Relaxed structures from a DFT study of the gas-phase ligand exchange MoCl5 + Al(CH3)3 → Mo(CH3)Cl4 + Al(CH3)2Cl

They can include metastable forms and fragments. Learned potentials proposed many of the starting structures.

A free molecule (1 C, 4 Cl, 3 H and 1 Mo atoms, doublet), relaxed in ωB97X-D3(BJ):
9
pbc="F F F"
Mo 0.376 -0.011 -0.76
C -0.536 0.015 1.114
H -1.219 -0.824 1.283
H 0.393 -0.14 1.703
H -0.977 0.982 1.376
Cl -0.784 0.237 -2.655
Cl 0.391 2.259 -0.534
Cl -0.2 -2.219 -0.759
Cl 2.556 -0.299 -0.769

The products' complex (1 Al, 3 C, 5 Cl, 9 H and 1 Mo atoms, doublet), relaxed in ωB97X-D3(BJ):
19
pbc="F F F"
Mo -0.451 1.372 1.748
Cl -0.72 -1.019 1.208
Cl -1.11 0.96 3.841
Cl 0.268 3.45 2.134
Cl -2.455 1.714 0.783
Cl 0.202 1.569 -0.751
Al -0.308 -0.62 -1.045
C 1.583 0.791 1.647
H 1.692 0.621 2.737
H 1.792 -0.127 1.094
H 2.231 1.61 1.321
C 1.324 -1.589 -1.471
H 1.171 -2.678 -1.379
H 1.627 -1.392 -2.514
H 2.18 -1.32 -0.831
C -1.997 -0.804 -1.979
H -2.801 -0.214 -1.511
H -1.905 -0.467 -3.026
H -2.324 -1.857 -2.004

The reactants' complex (1 Al, 3 C, 5 Cl, 9 H and 1 Mo atoms, doublet), relaxed in ωB97X-D3(BJ):
19
pbc="F F F"
Mo 0.944 -2.56 -1.026
Cl 1.703 -0.681 0.167
Cl 0.296 -1.232 -2.648
Cl 3.047 -3.222 -1.117
Cl 0.282 -4.391 -2.179
Cl -0.169 -3.208 0.751
Al -0.24 0.962 0.418
C 0.239 2.123 -1.094
H 0.063 1.679 -2.087
H -0.369 3.046 -1.05
H 1.295 2.441 -1.053
C -1.818 -0.209 0.234
H -1.871 -0.828 -0.678
H -2.701 0.457 0.189
H -1.973 -0.869 1.103
C 0.249 1.528 2.232
H 1.255 1.977 2.277
H -0.458 2.292 2.606
H 0.225 0.693 2.954
